Relaxed structures from a DFT study of the Si-terminated fluorite NiSi2(111) / 8 F atoms per nm² / Si-terminated fluorite NiSi2(111) junction

They can include metastable forms and reference structures, such as a clean host or a free molecule. Learned potentials proposed many of the starting structures, and made any amorphous part.

The stack (F5Ni41Si82), relaxed in r2SCAN under constraints:
128
Lattice="6.5966 0 0 -3.2983 9.5214 0 0 0 40" pbc="T T F"
Si 2.199 0 6.5
Si 5.497 1.904 6.5
Si 2.199 3.809 6.5
Si -1.099 5.713 6.5
Si 2.199 7.617 6.5
Ni 0 0 7.277
Ni 3.298 1.904 7.277
Ni 0 3.809 7.277
Ni 3.298 5.713 7.277
Ni 0 7.617 7.277
Si 4.398 0 8.055
Si 1.099 1.904 8.055
Si 4.398 3.809 8.055
Si 1.099 5.713 8.055
Si -2.199 7.617 8.055
Si 0 0 9.61
Si 3.298 1.904 9.61
Si 0 3.809 9.61
Si 3.298 5.713 9.61
Si 0 7.617 9.61
Ni 4.398 0 10.387
Ni 1.099 1.904 10.387
Ni 4.398 3.809 10.387
Ni 1.099 5.713 10.387
Ni -2.199 7.617 10.387
Si 2.199 0 11.165
Si 5.497 1.904 11.165
Si 2.199 3.809 11.165
Si -1.099 5.713 11.165
Si 2.199 7.617 11.165
Si 1.114 1.905 12.729
Si 4.395 3.809 12.717
Si 1.091 5.718 12.731
Si -2.191 7.621 12.727
Si 1.123 9.52 12.738
Ni 2.225 0.004 13.463
Ni 5.512 1.916 13.471
Ni 2.203 3.819 13.476
Ni -1.126 5.709 13.488
Ni 2.219 7.602 13.487
Si 0.019 0.006 14.246
Si 0.006 7.612 14.25
Si 3.316 1.913 14.269
Si 0.005 3.82 14.261
Si 3.293 5.702 14.339
Si 2.201 3.803 15.84
Si 2.244 0.01 15.889
Si 5.536 1.923 15.879
Si -1.155 5.708 15.889
Si 2.226 7.63 15.898
Ni 0.04 0.027 16.475
Ni 3.328 1.928 16.516
Ni 0.009 3.857 16.519
Ni 0.012 7.592 16.478
Ni 3.261 5.688 16.667
Si -2.171 7.658 17.305
Si 1.13 9.52 17.282
Si 1.131 1.91 17.4
Si 1.051 5.772 17.391
Si 4.443 3.747 17.501
Si 0.516 3.766 18.869
F -2.181 7.591 18.901
F 1.146 9.397 18.866
Si 2.807 4.909 18.993
Ni 4.908 3.968 19.721
F 0.153 0.187 19.901
F 3.03 1.684 19.88
F 0.164 7.242 19.893
Si 0.007 3.641 21.343
Si 3.327 5.554 21.27
Si 3.279 1.724 21.465
Si 0.016 7.468 21.471
Si 3.298 9.402 21.464
Ni 4.402 3.647 22.189
Ni -2.203 7.441 22.238
Ni 1.093 1.794 22.34
Ni 1.123 5.529 22.26
Ni 1.101 9.37 22.306
Si -1.12 9.373 22.838
Si 5.501 1.756 22.885
Si 2.232 3.671 22.871
Si -1.081 5.548 22.854
Si 2.201 7.445 22.851
Si 1.111 1.766 24.548
Si 4.417 3.665 24.456
Si 1.125 5.56 24.5
Si -2.19 7.457 24.482
Si 1.115 9.374 24.524
Ni 5.504 1.77 25.309
Ni 2.238 3.67 25.3
Ni -1.074 5.558 25.282
Ni 2.213 7.463 25.303
Ni -1.094 9.367 25.295
Si 3.312 1.753 26.028
Si 0.027 3.665 26.029
Si 3.326 5.57 26.03
Si 0.012 7.467 26.022
Si 3.307 9.373 26.022
Si 5.519 1.758 27.599
Si 2.22 3.663 27.599
Si -1.078 5.567 27.599
Si 2.22 7.471 27.599
Si -1.078 9.375 27.599
Ni 3.32 1.758 28.376
Ni 0.022 3.663 28.376
Ni 3.32 5.567 28.376
Ni 0.022 7.471 28.376
Ni 3.32 9.375 28.376
Si 1.121 1.758 29.154
Si 4.419 3.663 29.154
Si 1.121 5.567 29.154
Si -2.177 7.471 29.154
Si 1.121 9.375 29.154
Si 3.32 1.758 30.708
Si 0.022 3.663 30.708
Si 3.32 5.567 30.708
Si 0.022 7.471 30.708
Si 3.32 9.375 30.708
Ni 1.121 1.758 31.486
Ni 4.419 3.663 31.486
Ni 1.121 5.567 31.486
Ni -2.177 7.471 31.486
Ni 1.121 9.375 31.486
Si 5.519 1.758 32.263
Si 2.22 3.663 32.263
Si -1.078 5.567 32.263
Si 2.22 7.471 32.263
Si -1.078 9.375 32.263

The stack (F5Ni41Si82), relaxed in r2SCAN under constraints:
128
Lattice="6.5966 0 0 -3.2983 9.5214 0 0 0 40" pbc="T T F"
Si 2.199 0 6.5
Si 5.497 1.904 6.5
Si 2.199 3.809 6.5
Si -1.099 5.713 6.5
Si 2.199 7.617 6.5
Ni 0 0 7.277
Ni 3.298 1.904 7.277
Ni 0 3.809 7.277
Ni 3.298 5.713 7.277
Ni 0 7.617 7.277
Si 4.398 0 8.055
Si 1.099 1.904 8.055
Si 4.398 3.809 8.055
Si 1.099 5.713 8.055
Si -2.199 7.617 8.055
Si 0 0 9.61
Si 3.298 1.904 9.61
Si 0 3.809 9.61
Si 3.298 5.713 9.61
Si 0 7.617 9.61
Ni 4.398 0 10.387
Ni 1.099 1.904 10.387
Ni 4.398 3.809 10.387
Ni 1.099 5.713 10.387
Ni -2.199 7.617 10.387
Si 2.199 0 11.165
Si 5.497 1.904 11.165
Si 2.199 3.809 11.165
Si -1.099 5.713 11.165
Si 2.199 7.617 11.165
Si 4.412 0.007 12.744
Si 1.107 1.908 12.738
Si 4.392 3.807 12.733
Si 1.1 5.711 12.732
Si -2.187 7.621 12.74
Ni 2.217 0.013 13.471
Ni 5.507 1.921 13.468
Ni 2.191 3.812 13.47
Ni -1.106 5.702 13.466
Ni 2.215 7.61 13.452
Si 0.005 0.002 14.243
Si 0.011 7.608 14.219
Si 3.312 1.924 14.286
Si 0.005 3.817 14.299
Si 3.3 5.704 14.288
Si 5.508 1.92 15.908
Si 2.197 3.82 15.898
Si -1.119 5.7 15.891
Si 2.214 7.608 15.892
Si -1.063 9.518 15.929
Ni 0.016 7.578 16.43
Ni 0.017 0.002 16.461
Ni 3.324 1.929 16.531
Ni 3.288 5.703 16.541
Ni -0.004 3.823 16.557
Si 1.107 1.887 17.297
Si -2.175 7.622 17.289
Si 1.117 9.487 17.292
Si 4.414 3.831 17.502
Si 1.094 5.743 17.467
F 0.997 2.062 18.901
F -2.017 7.546 18.885
F 0.965 9.232 18.863
Ni -0.066 4.288 19.033
F 3.299 1.782 19.899
Si 4.535 4.362 19.899
F 3.263 9.491 19.935
Si 1.015 5.989 19.985
Si 3.221 5.823 21.229
Si 0.019 3.797 21.304
Si -0.011 7.604 21.435
Si 3.248 1.83 21.502
Si 3.251 9.501 21.525
Ni 4.366 3.784 22.158
Ni 1.052 1.926 22.3
Ni 1.121 5.642 22.325
Ni -2.225 7.554 22.268
Ni 1.054 9.477 22.353
Si 5.454 1.881 22.904
Si -1.094 5.669 22.941
Si -1.166 9.501 22.896
Si 2.208 3.776 22.957
Si 2.165 7.594 22.972
Si 1.073 1.885 24.539
Si 4.377 3.781 24.477
Si -2.226 7.569 24.531
Si 1.094 5.667 24.569
Si 1.075 9.49 24.579
Ni 5.465 1.888 25.329
Ni 2.203 3.772 25.346
Ni -1.111 5.665 25.322
Ni -1.142 9.484 25.327
Ni 2.179 7.577 25.353
Si 3.275 1.862 26.082
Si -0.008 3.768 26.085
Si 3.292 5.676 26.09
Si -0.03 7.584 26.077
Si 3.266 9.495 26.076
Si 5.48 1.868 27.646
Si 2.181 3.772 27.646
Si -1.117 5.676 27.646
Si 2.181 7.581 27.646
Si -1.117 9.485 27.646
Ni 3.281 1.868 28.424
Ni -0.017 3.772 28.424
Ni 3.281 5.676 28.424
Ni -0.017 7.581 28.424
Ni 3.281 9.485 28.424
Si 1.082 1.868 29.201
Si 4.38 3.772 29.201
Si 1.082 5.676 29.201
Si -2.216 7.581 29.201
Si 1.082 9.485 29.201
Si 3.281 1.868 30.756
Si -0.017 3.772 30.756
Si 3.281 5.676 30.756
Si -0.017 7.581 30.756
Si 3.281 9.485 30.756
Ni 1.082 1.868 31.534
Ni 4.38 3.772 31.534
Ni 1.082 5.676 31.534
Ni -2.216 7.581 31.534
Ni 1.082 9.485 31.534
Si 5.48 1.868 32.311
Si 2.181 3.772 32.311
Si -1.117 5.676 32.311
Si 2.181 7.581 32.311
Si -1.117 9.485 32.311

The stack (F5Ni41Si82), relaxed in r2SCAN under constraints:
128
Lattice="6.5966 0 0 -3.2983 9.5214 0 0 0 40" pbc="T T F"
Si 2.199 0 6.5
Si 5.497 1.904 6.5
Si 2.199 3.809 6.5
Si -1.099 5.713 6.5
Si 2.199 7.617 6.5
Ni 0 0 7.277
Ni 3.298 1.904 7.277
Ni 0 3.809 7.277
Ni 3.298 5.713 7.277
Ni 0 7.617 7.277
Si 4.398 0 8.055
Si 1.099 1.904 8.055
Si 4.398 3.809 8.055
Si 1.099 5.713 8.055
Si -2.199 7.617 8.055
Si 0 0 9.61
Si 3.298 1.904 9.61
Si 0 3.809 9.61
Si 3.298 5.713 9.61
Si 0 7.617 9.61
Ni 4.398 0 10.387
Ni 1.099 1.904 10.387
Ni 4.398 3.809 10.387
Ni 1.099 5.713 10.387
Ni -2.199 7.617 10.387
Si 2.199 0 11.165
Si 5.497 1.904 11.165
Si 2.199 3.809 11.165
Si -1.099 5.713 11.165
Si 2.199 7.617 11.165
Si 4.424 0.001 12.737
Si 1.116 1.907 12.724
Si 4.392 3.814 12.721
Si 1.09 5.72 12.728
Si -2.191 7.615 12.725
Ni 5.521 1.926 13.469
Ni 2.189 3.826 13.495
Ni -1.119 5.705 13.492
Ni 2.217 7.605 13.489
Ni -1.075 9.517 13.454
Si 0.019 0.007 14.239
Si 3.315 1.908 14.239
Si -0.005 3.826 14.318
Si 3.297 5.709 14.337
Si 0.005 7.607 14.264
Si 5.541 1.915 15.866
Si 2.182 3.81 15.852
Si -1.139 5.712 15.893
Si 2.227 7.632 15.899
Si -1.053 9.517 15.867
Ni 0.043 0.024 16.466
Ni 3.324 1.913 16.471
Ni 0.014 7.596 16.502
Ni -0.03 3.852 16.636
Ni 3.274 5.705 16.659
Si 4.428 0.004 17.28
Si -2.178 7.668 17.323
Si 1.15 1.878 17.365
Si 1.064 5.779 17.416
Si 4.383 3.712 17.452
Si 0.849 3.744 18.86
F -2.263 7.641 18.923
F 1.19 9.475 18.87
Si 2.951 4.871 18.975
F 2.677 1.415 19.743
F 0.155 0.322 19.816
F 0.065 7.397 19.82
Ni 4.287 3.865 20.749
Si -0.038 3.806 21.087
Si 3.181 1.864 21.209
Si 3.196 5.83 21.192
Si 6.559 0.053 21.378
Si -0.064 7.631 21.398
Ni 5.392 1.977 22.112
Ni 2.125 3.825 22.113
Ni -1.184 5.703 22.154
Ni 2.158 7.655 22.159
Ni -1.165 9.512 22.269
Si 4.336 0.048 22.727
Si 1.018 1.937 22.735
Si 1.03 5.719 22.726
Si -2.258 7.609 22.778
Si 4.297 3.857 22.98
Si 5.407 1.936 24.366
Si 2.115 3.822 24.376
Si -1.18 5.709 24.4
Si 2.135 7.627 24.397
Si 2.127 0.009 24.466
Ni 4.343 0.021 25.199
Ni 1.007 1.931 25.182
Ni 1.018 5.721 25.175
Ni -2.268 7.606 25.217
Ni 4.297 3.822 25.263
Si 6.528 0.008 25.931
Si 3.208 1.908 25.941
Si -0.084 3.824 25.947
Si -0.063 7.633 25.928
Si 3.203 5.731 25.95
Si 4.313 0.01 27.51
Si 1.015 1.915 27.51
Si 4.313 3.819 27.51
Si 1.015 5.723 27.51
Si -2.284 7.627 27.51
Ni 6.512 0.01 28.288
Ni 3.214 1.915 28.288
Ni -0.085 3.819 28.288
Ni 3.214 5.723 28.288
Ni -0.085 7.627 28.288
Si 2.114 0.01 29.065
Si 5.412 1.915 29.065
Si 2.114 3.819 29.065
Si -1.184 5.723 29.065
Si 2.114 7.627 29.065
Si 6.512 0.01 30.62
Si 3.214 1.915 30.62
Si -0.085 3.819 30.62
Si 3.214 5.723 30.62
Si -0.085 7.627 30.62
Ni 2.114 0.01 31.397
Ni 5.412 1.915 31.397
Ni 2.114 3.819 31.397
Ni -1.184 5.723 31.397
Ni 2.114 7.627 31.397
Si 4.313 0.01 32.175
Si 1.015 1.915 32.175
Si 4.313 3.819 32.175
Si 1.015 5.723 32.175
Si -2.284 7.627 32.175

The stack (F5Ni41Si82), relaxed in r2SCAN under constraints:
128
Lattice="6.5966 0 0 -3.2983 9.5214 0 0 0 40" pbc="T T F"
Si 2.199 0 6.5
Si 5.497 1.904 6.5
Si 2.199 3.809 6.5
Si -1.099 5.713 6.5
Si 2.199 7.617 6.5
Ni 0 0 7.277
Ni 3.298 1.904 7.277
Ni 0 3.809 7.277
Ni 3.298 5.713 7.277
Ni 0 7.617 7.277
Si 4.398 0 8.055
Si 1.099 1.904 8.055
Si 4.398 3.809 8.055
Si 1.099 5.713 8.055
Si -2.199 7.617 8.055
Si 0 0 9.61
Si 3.298 1.904 9.61
Si 0 3.809 9.61
Si 3.298 5.713 9.61
Si 0 7.617 9.61
Ni 4.398 0 10.387
Ni 1.099 1.904 10.387
Ni 4.398 3.809 10.387
Ni 1.099 5.713 10.387
Ni -2.199 7.617 10.387
Si 2.199 0 11.165
Si 5.497 1.904 11.165
Si 2.199 3.809 11.165
Si -1.099 5.713 11.165
Si 2.199 7.617 11.165
Si 4.416 0.005 12.737
Si 1.112 1.91 12.739
Si 4.402 3.81 12.727
Si 1.1 5.718 12.73
Si -2.192 7.625 12.735
Ni 2.223 0.008 13.467
Ni 5.519 1.915 13.472
Ni 2.202 3.819 13.474
Ni -1.108 5.711 13.469
Ni 2.204 7.619 13.462
Si 3.321 1.925 14.267
Si 0.006 3.829 14.266
Si 3.296 5.727 14.304
Si 0.012 7.604 14.257
Si -3.285 9.518 14.263
Si 2.251 0.005 15.854
Si 5.543 1.906 15.905
Si 2.193 3.782 15.897
Si -1.155 5.726 15.888
Si 2.222 7.609 15.903
Ni 3.344 1.917 16.507
Ni 0 3.838 16.499
Ni -0.016 7.606 16.484
Ni -3.234 9.504 16.496
Ni 3.214 5.654 16.57
Si 1.129 1.905 17.278
Si 1.149 9.503 17.253
Si 1.058 5.751 17.445
Si 4.453 3.841 17.462
Si -1.908 8.112 17.838
Si 3.852 6.046 18.736
F 1.13 9.225 18.816
F 1.011 2.163 18.851
F -1.279 8.972 19.059
Ni 4.94 4.382 19.702
Si 0.181 5.721 19.71
F 3.403 1.901 19.795
F 6.462 0.069 19.885
Si 3.382 5.673 21.12
Si -0.029 3.707 21.24
Si -0.04 7.584 21.264
Si 3.277 1.83 21.389
Si 3.265 9.48 21.46
Ni 1.142 5.613 21.984
Ni 4.399 3.767 22.126
Ni 1.07 1.888 22.2
Ni -2.205 7.543 22.17
Ni 1.047 9.424 22.218
Si 2.18 7.517 22.744
Si 5.455 1.835 22.797
Si 2.21 3.766 22.768
Si -1.059 5.658 22.803
Si -1.146 9.471 22.786
Si 1.119 5.652 24.321
Si 1.102 1.868 24.425
Si 4.4 3.77 24.38
Si -2.197 7.555 24.41
Si 1.094 9.461 24.438
Ni 5.491 1.861 25.198
Ni 2.213 3.774 25.19
Ni -1.066 5.657 25.18
Ni 2.198 7.544 25.183
Ni -1.111 9.472 25.208
Si 3.296 1.86 25.932
Si 0.015 3.757 25.942
Si 3.319 5.662 25.937
Si 0.006 7.567 25.939
Si 3.288 9.462 25.926
Si 5.509 1.854 27.502
Si 2.211 3.759 27.502
Si -1.088 5.663 27.502
Si 2.211 7.567 27.502
Si -1.088 9.471 27.502
Ni 3.31 1.854 28.279
Ni 0.012 3.759 28.279
Ni 3.31 5.663 28.279
Ni 0.012 7.567 28.279
Ni 3.31 9.471 28.279
Si 1.111 1.854 29.057
Si 4.409 3.759 29.057
Si 1.111 5.663 29.057
Si -2.187 7.567 29.057
Si 1.111 9.471 29.057
Si 3.31 1.854 30.611
Si 0.012 3.759 30.611
Si 3.31 5.663 30.611
Si 0.012 7.567 30.611
Si 3.31 9.471 30.611
Ni 1.111 1.854 31.389
Ni 4.409 3.759 31.389
Ni 1.111 5.663 31.389
Ni -2.187 7.567 31.389
Ni 1.111 9.471 31.389
Si 5.509 1.854 32.166
Si 2.211 3.759 32.166
Si -1.088 5.663 32.166
Si 2.211 7.567 32.166
Si -1.088 9.471 32.166

The stack (F5Ni41Si82), relaxed in r2SCAN under constraints:
128
Lattice="6.5966 0 0 -3.2983 9.5214 0 0 0 40" pbc="T T F"
Si 2.199 0 6.5
Si 5.497 1.904 6.5
Si 2.199 3.809 6.5
Si -1.099 5.713 6.5
Si 2.199 7.617 6.5
Ni 0 0 7.277
Ni 3.298 1.904 7.277
Ni 0 3.809 7.277
Ni 3.298 5.713 7.277
Ni 0 7.617 7.277
Si 4.398 0 8.055
Si 1.099 1.904 8.055
Si 4.398 3.809 8.055
Si 1.099 5.713 8.055
Si -2.199 7.617 8.055
Si 0 0 9.61
Si 3.298 1.904 9.61
Si 0 3.809 9.61
Si 3.298 5.713 9.61
Si 0 7.617 9.61
Ni 4.398 0 10.387
Ni 1.099 1.904 10.387
Ni 4.398 3.809 10.387
Ni 1.099 5.713 10.387
Ni -2.199 7.617 10.387
Si 2.199 0 11.165
Si 5.497 1.904 11.165
Si 2.199 3.809 11.165
Si -1.099 5.713 11.165
Si 2.199 7.617 11.165
Si 1.106 1.888 12.729
Si 4.404 3.796 12.723
Si 1.097 5.713 12.731
Si -2.19 7.633 12.721
Si 1.106 9.519 12.729
Ni 5.502 1.885 13.485
Ni 2.212 3.79 13.477
Ni -1.109 5.727 13.474
Ni 2.214 7.622 13.466
Ni -1.087 9.518 13.487
Si -0.004 3.805 14.209
Si 0.024 0.009 14.335
Si 3.313 1.881 14.337
Si 3.296 5.704 14.261
Si 0.012 7.625 14.309
Si 2.13 3.833 15.844
Si -1.135 5.754 15.845
Si 2.242 7.612 15.797
Si 2.264 0.015 15.921
Si 5.47 1.852 15.916
Ni -0.069 3.848 16.415
Ni 3.245 5.707 16.536
Ni 3.237 2.022 16.585
Ni 0.06 7.588 16.591
Ni -3.277 9.489 16.608
Si 1.028 1.982 17.413
Si -2.127 7.627 17.414
Si 4.41 3.836 17.477
Si 1.078 5.673 17.46
Si 1.453 8.93 17.848
F 4.068 0.652 18.595
Si 0.111 3.866 18.776
Si 3.587 5.898 18.824
F 1.928 8.082 19.144
Ni 4.688 4.196 19.726
F 0.076 0.521 19.906
F 2.842 2.317 19.898
F -0.495 7.98 19.867
Si -0.128 4.081 21.296
Si 3.162 5.998 21.256
Si -0.194 7.938 21.447
Si 6.432 0.316 21.485
Si 3.106 2.188 21.486
Ni 4.244 4.1 22.19
Ni 0.944 5.999 22.176
Ni 4.225 0.307 22.281
Ni 0.923 2.236 22.347
Ni -2.398 7.886 22.29
Si 2.007 0.291 22.846
Si -1.256 6.002 22.842
Si 5.334 2.212 22.887
Si 2.052 4.131 22.864
Si 2.013 7.9 22.857
Si 0.946 6.014 24.445
Si 4.241 0.298 24.508
Si 4.245 4.115 24.456
Si -2.373 7.902 24.512
Si 0.935 2.219 24.553
Ni 2.032 0.294 25.291
Ni 5.328 2.215 25.31
Ni 2.059 4.126 25.29
Ni -1.246 6.004 25.279
Ni 2.029 7.909 25.308
Si 6.429 0.298 26.021
Si 3.136 2.207 26.025
Si -0.148 4.114 26.027
Si 3.149 6.018 26.028
Si -0.164 7.912 26.023
Si 2.045 0.302 27.597
Si 5.344 2.206 27.597
Si 2.045 4.11 27.597
Si -1.253 6.015 27.597
Si 2.045 7.919 27.597
Ni 6.443 0.302 28.374
Ni 3.145 2.206 28.374
Ni -0.154 4.11 28.374
Ni 3.145 6.015 28.374
Ni -0.154 7.919 28.374
Si 4.244 0.302 29.152
Si 0.946 2.206 29.152
Si 4.244 4.11 29.152
Si 0.946 6.015 29.152
Si -2.352 7.919 29.152
Si 6.443 0.302 30.707
Si 3.145 2.206 30.707
Si -0.154 4.11 30.707
Si 3.145 6.015 30.707
Si -0.154 7.919 30.707
Ni 4.244 0.302 31.484
Ni 0.946 2.206 31.484
Ni 4.244 4.11 31.484
Ni 0.946 6.015 31.484
Ni -2.352 7.919 31.484
Si 2.045 0.302 32.262
Si 5.344 2.206 32.262
Si 2.045 4.11 32.262
Si -1.253 6.015 32.262
Si 2.045 7.919 32.262

The stack (F5Ni41Si82), relaxed in r2SCAN under constraints:
128
Lattice="6.5966 0 0 -3.2983 9.5214 0 0 0 40" pbc="T T F"
Si 2.199 0 6.5
Si 5.497 1.904 6.5
Si 2.199 3.809 6.5
Si -1.099 5.713 6.5
Si 2.199 7.617 6.5
Ni 0 0 7.277
Ni 3.298 1.904 7.277
Ni 0 3.809 7.277
Ni 3.298 5.713 7.277
Ni 0 7.617 7.277
Si 4.398 0 8.055
Si 1.099 1.904 8.055
Si 4.398 3.809 8.055
Si 1.099 5.713 8.055
Si -2.199 7.617 8.055
Si 0 0 9.61
Si 3.298 1.904 9.61
Si 0 3.809 9.61
Si 3.298 5.713 9.61
Si 0 7.617 9.61
Ni 4.398 0 10.387
Ni 1.099 1.904 10.387
Ni 4.398 3.809 10.387
Ni 1.099 5.713 10.387
Ni -2.199 7.617 10.387
Si 2.199 0 11.165
Si 5.497 1.904 11.165
Si 2.199 3.809 11.165
Si -1.099 5.713 11.165
Si 2.199 7.617 11.165
Si 1.118 1.902 12.75
Si 4.389 3.796 12.723
Si 1.103 5.709 12.727
Si -2.203 7.629 12.733
Si 1.115 9.52 12.748
Ni -1.122 5.707 13.409
Ni 5.509 1.915 13.46
Ni 2.208 3.818 13.496
Ni 2.204 7.597 13.489
Ni -1.078 9.519 13.483
Si 0.005 3.815 14.247
Si 0.006 0 14.253
Si 3.316 1.91 14.292
Si 3.298 5.71 14.339
Si 0.001 7.599 14.257
Si -1.091 5.678 15.685
Si 5.517 1.928 15.907
Si 2.232 3.818 15.948
Si -1.078 9.484 15.944
Si 2.223 7.591 15.951
Ni 0.002 0.007 16.472
Ni 3.326 1.89 16.538
Ni 0.016 3.833 16.475
Ni 0.003 7.543 16.484
Ni 3.348 5.706 16.628
Si 1.101 1.905 17.294
Si 1.113 9.478 17.308
Si 4.405 3.701 17.541
Si 1.216 5.709 17.533
Si -2.176 7.688 17.472
Ni -1.035 5.669 17.926
F 1.024 2.223 18.862
F 0.918 9.164 18.867
F -2.237 8.084 19.029
Si 4.767 4.526 19.813
Si 0.358 5.839 19.816
F 3.314 1.811 19.923
F 6.351 0.359 19.972
Si 0.038 3.778 21.325
Si 3.374 5.778 21.35
Si -0.04 7.681 21.364
Si 6.558 0.057 21.518
Si 3.281 1.858 21.517
Ni 1.145 5.702 22.096
Ni 4.452 3.807 22.17
Ni 1.094 1.973 22.306
Ni -2.21 7.645 22.264
Ni 1.056 9.503 22.346
Si 2.156 0.031 22.915
Si 5.488 1.899 22.907
Si 2.256 3.855 22.867
Si -1.059 5.74 22.899
Si 2.171 7.619 22.88
Si 1.122 5.735 24.437
Si 1.107 1.948 24.533
Si 4.42 3.84 24.47
Si -2.198 7.648 24.51
Si 4.393 0.02 24.56
Ni 2.188 0.037 25.32
Ni 5.497 1.942 25.3
Ni 2.232 3.859 25.271
Ni -1.07 5.736 25.264
Ni 2.197 7.624 25.293
Si -0.008 0.023 26.037
Si 3.303 1.944 26.044
Si 0.025 3.841 26.042
Si 3.325 5.744 26.048
Si 0.003 7.645 26.047
Si 2.217 0.033 27.606
Si 5.516 1.938 27.606
Si 2.217 3.842 27.606
Si -1.081 5.746 27.606
Si 2.217 7.65 27.606
Ni 0.018 0.033 28.383
Ni 3.317 1.938 28.383
Ni 0.018 3.842 28.383
Ni 3.317 5.746 28.383
Ni 0.018 7.65 28.383
Si 4.416 0.033 29.161
Si 1.118 1.938 29.161
Si 4.416 3.842 29.161
Si 1.118 5.746 29.161
Si -2.18 7.65 29.161
Si 0.018 0.033 30.716
Si 3.317 1.938 30.716
Si 0.018 3.842 30.716
Si 3.317 5.746 30.716
Si 0.018 7.65 30.716
Ni 4.416 0.033 31.493
Ni 1.118 1.938 31.493
Ni 4.416 3.842 31.493
Ni 1.118 5.746 31.493
Ni -2.18 7.65 31.493
Si 2.217 0.033 32.271
Si 5.516 1.938 32.271
Si 2.217 3.842 32.271
Si -1.081 5.746 32.271
Si 2.217 7.65 32.271

The stack (F5Ni41Si82), relaxed in r2SCAN under constraints:
128
Lattice="6.5966 0 0 -3.2983 9.5214 0 0 0 40" pbc="T T F"
Si 2.199 0 6.5
Si 5.497 1.904 6.5
Si 2.199 3.809 6.5
Si -1.099 5.713 6.5
Si 2.199 7.617 6.5
Ni 0 0 7.277
Ni 3.298 1.904 7.277
Ni 0 3.809 7.277
Ni 3.298 5.713 7.277
Ni 0 7.617 7.277
Si 4.398 0 8.055
Si 1.099 1.904 8.055
Si 4.398 3.809 8.055
Si 1.099 5.713 8.055
Si -2.199 7.617 8.055
Si 0 0 9.61
Si 3.298 1.904 9.61
Si 0 3.809 9.61
Si 3.298 5.713 9.61
Si 0 7.617 9.61
Ni 4.398 0 10.387
Ni 1.099 1.904 10.387
Ni 4.398 3.809 10.387
Ni 1.099 5.713 10.387
Ni -2.199 7.617 10.387
Si 2.199 0 11.165
Si 5.497 1.904 11.165
Si 2.199 3.809 11.165
Si -1.099 5.713 11.165
Si 2.199 7.617 11.165
Si 1.115 1.899 12.737
Si 4.416 3.801 12.743
Si 1.116 5.713 12.741
Si -2.196 7.614 12.733
Si 1.104 9.516 12.733
Ni -1.083 5.716 13.444
Ni 5.521 1.883 13.464
Ni 2.217 3.804 13.47
Ni 2.201 7.628 13.485
Ni -1.097 9.508 13.465
Si 3.316 1.888 14.242
Si 0.006 3.81 14.246
Si 3.32 5.719 14.25
Si 0 7.612 14.293
Si -3.272 9.512 14.315
Si 5.54 1.89 15.891
Si 2.237 3.802 15.925
Si -1.085 5.722 15.897
Si 2.214 7.621 15.904
Si -1.07 9.5 15.905
Ni 3.346 1.867 16.463
Ni 0.01 3.812 16.464
Ni 3.325 5.732 16.475
Ni 0.001 7.614 16.546
Ni -3.234 9.51 16.59
Si 1.146 1.939 17.319
Si 4.401 3.8 17.32
Si 1.124 5.694 17.312
Si 1.174 9.511 17.353
Si -2.211 7.578 17.533
F 1.18 2.101 18.911
F 4.105 3.756 18.899
F 1.224 5.762 18.911
Ni 2.725 9.069 19.058
F 2.66 0.162 19.44
F -0.216 3.933 20.005
Si 3.945 7.427 20
Si 0.776 9.069 19.995
Si 6.479 0.013 21.317
Si 3.154 5.702 21.479
Si -0.109 7.496 21.454
Si 3.174 1.969 21.596
Si -0.128 3.824 21.587
Ni 4.286 0.034 22.285
Ni 0.967 1.881 22.309
Ni -2.266 7.659 22.309
Ni 4.255 3.832 22.374
Ni 0.998 5.732 22.38
Si 2.101 0.014 23.016
Si 5.376 1.922 23.001
Si 2.05 3.804 23.021
Si -1.235 5.714 23.017
Si 2.117 7.65 22.992
Si 4.289 0.016 24.578
Si 0.984 1.905 24.577
Si 4.282 3.819 24.622
Si 0.994 5.723 24.624
Si -2.295 7.645 24.591
Ni 2.102 0.017 25.399
Ni 5.389 1.914 25.397
Ni 2.08 3.808 25.41
Ni -1.211 5.733 25.4
Ni 2.104 7.64 25.378
Si 3.188 5.724 26.15
Si 6.499 0.016 26.156
Si 3.195 1.917 26.159
Si -0.113 3.82 26.155
Si -0.097 7.633 26.151
Si 2.107 0.01 27.715
Si 5.405 1.915 27.715
Si 2.107 3.819 27.715
Si -1.191 5.723 27.715
Si 2.107 7.627 27.715
Ni 6.505 0.01 28.492
Ni 3.206 1.915 28.492
Ni -0.092 3.819 28.492
Ni 3.206 5.723 28.492
Ni -0.092 7.627 28.492
Si 4.306 0.01 29.27
Si 1.007 1.915 29.27
Si 4.306 3.819 29.27
Si 1.007 5.723 29.27
Si -2.291 7.627 29.27
Si 6.505 0.01 30.825
Si 3.206 1.915 30.825
Si -0.092 3.819 30.825
Si 3.206 5.723 30.825
Si -0.092 7.627 30.825
Ni 4.306 0.01 31.602
Ni 1.007 1.915 31.602
Ni 4.306 3.819 31.602
Ni 1.007 5.723 31.602
Ni -2.291 7.627 31.602
Si 2.107 0.01 32.379
Si 5.405 1.915 32.379
Si 2.107 3.819 32.379
Si -1.191 5.723 32.379
Si 2.107 7.627 32.379
